Relaxed structures from a DFT study of rutile TiO2 with 1 Al for Ti and 1 F for O in 8 formula units; lowest arrangement found, (110) film at -2% biaxial strain

They can include metastable forms, forms that only their symmetry keeps from distorting, and reference structures, such as a clean host or a free molecule. Many lattices were held, and may come from another functional. Learned potentials proposed many of the starting structures, and made any amorphous part.

A crystal, started in the rutile structure (AlTi7O15F), relaxed in PBEsol while clamped as a (110) film:
{"group": "Cm", "cell": {"a": 13.261, "b": 6.298, "c": 6.628, "beta": 119.83}, "sites": [["Al", "2a", 0.3803, 0.5, 0.3743], ["F", "2a", 0.0004, 0, 0.3014], ["O", "2a", 0.0036, 0, 0.6811], ["O", "2a", 0.0067, 0.5, 0.8032], ["O", "2a", 0.0073, 0.5, 0.1996], ["O", "2a", 0.2566, 0, 0.948], ["O", "2a", 0.2572, 0, 0.5558], ["O", "2a", 0.2588, 0.5, 0.0614], ["O", "2a", 0.2612, 0.5, 0.4535], ["O", "4b", 0.1294, 0.1953, 0.1236], ["O", "4b", 0.1309, 0.3025, 0.6226], ["O", "4b", 0.381, 0.2011, 0.3729], ["O", "4b", 0.3824, 0.3043, 0.8786], ["Ti", "2a", 0.0037, 0.5, 0.5095], ["Ti", "2a", 0.0061, 0, 0.9564], ["Ti", "2a", 0.1413, 0.5, 0.163], ["Ti", "2a", 0.1444, 0, 0.6498], ["Ti", "2a", 0.2567, 0.5, 0.7799], ["Ti", "2a", 0.2578, 0, 0.268], ["Ti", "2a", 0.3929, 0, 0.8875]]}

A crystal, started in the rutile structure (AlTi7O15F), relaxed in r2SCAN+rVV10 while clamped as a (110) film:
{"group": "Cm", "cell": {"a": 13.28, "b": 6.287, "c": 6.595, "beta": 119.68}, "sites": [["Al", "2a", 0.3801, 0.5, 0.3752], ["F", "2a", 0.4998, 0.5, 0.3007], ["O", "2a", 0.0032, 0, 0.6816], ["O", "2a", 0.0074, 0.5, 0.8039], ["O", "2a", 0.0074, 0.5, 0.2], ["O", "2a", 0.2564, 0, 0.9488], ["O", "2a", 0.2573, 0, 0.5562], ["O", "2a", 0.2595, 0.5, 0.0624], ["O", "2a", 0.2616, 0.5, 0.4541], ["O", "4b", 0.1295, 0.1952, 0.125], ["O", "4b", 0.1309, 0.3022, 0.6224], ["O", "4b", 0.3812, 0.2019, 0.3734], ["O", "4b", 0.3825, 0.304, 0.8794], ["Ti", "2a", 0.0034, 0.5, 0.5049], ["Ti", "2a", 0.006, 0, 0.9592], ["Ti", "2a", 0.1414, 0.5, 0.1616], ["Ti", "2a", 0.1436, 0, 0.6501], ["Ti", "2a", 0.2565, 0.5, 0.7779], ["Ti", "2a", 0.2581, 0, 0.2665], ["Ti", "2a", 0.3925, 0, 0.8843]]}

A crystal, started in the rutile structure (AlTi7O15F), relaxed in LDA while clamped as a (110) film:
{"group": "Cm", "cell": {"a": 13.15, "b": 6.246, "c": 6.537, "beta": 119.68}, "sites": [["Al", "2a", 0.3801, 0.5, 0.3747], ["F", "2a", 0.0006, 0, 0.2998], ["O", "2a", 0.0035, 0, 0.6824], ["O", "2a", 0.0073, 0.5, 0.2006], ["O", "2a", 0.0082, 0.5, 0.8048], ["O", "2a", 0.2568, 0, 0.9507], ["O", "2a", 0.2576, 0, 0.5569], ["O", "2a", 0.2586, 0.5, 0.0606], ["O", "2a", 0.2612, 0.5, 0.4563], ["O", "4b", 0.1295, 0.1956, 0.1258], ["O", "4b", 0.1305, 0.3017, 0.6216], ["O", "4b", 0.3811, 0.202, 0.3733], ["O", "4b", 0.3824, 0.3037, 0.8799], ["Ti", "2a", 0.0036, 0.5, 0.5051], ["Ti", "2a", 0.0061, 0, 0.9611], ["Ti", "2a", 0.1413, 0.5, 0.1594], ["Ti", "2a", 0.1437, 0, 0.6501], ["Ti", "2a", 0.2563, 0.5, 0.7736], ["Ti", "2a", 0.258, 0, 0.2653], ["Ti", "2a", 0.3925, 0, 0.8848]]}
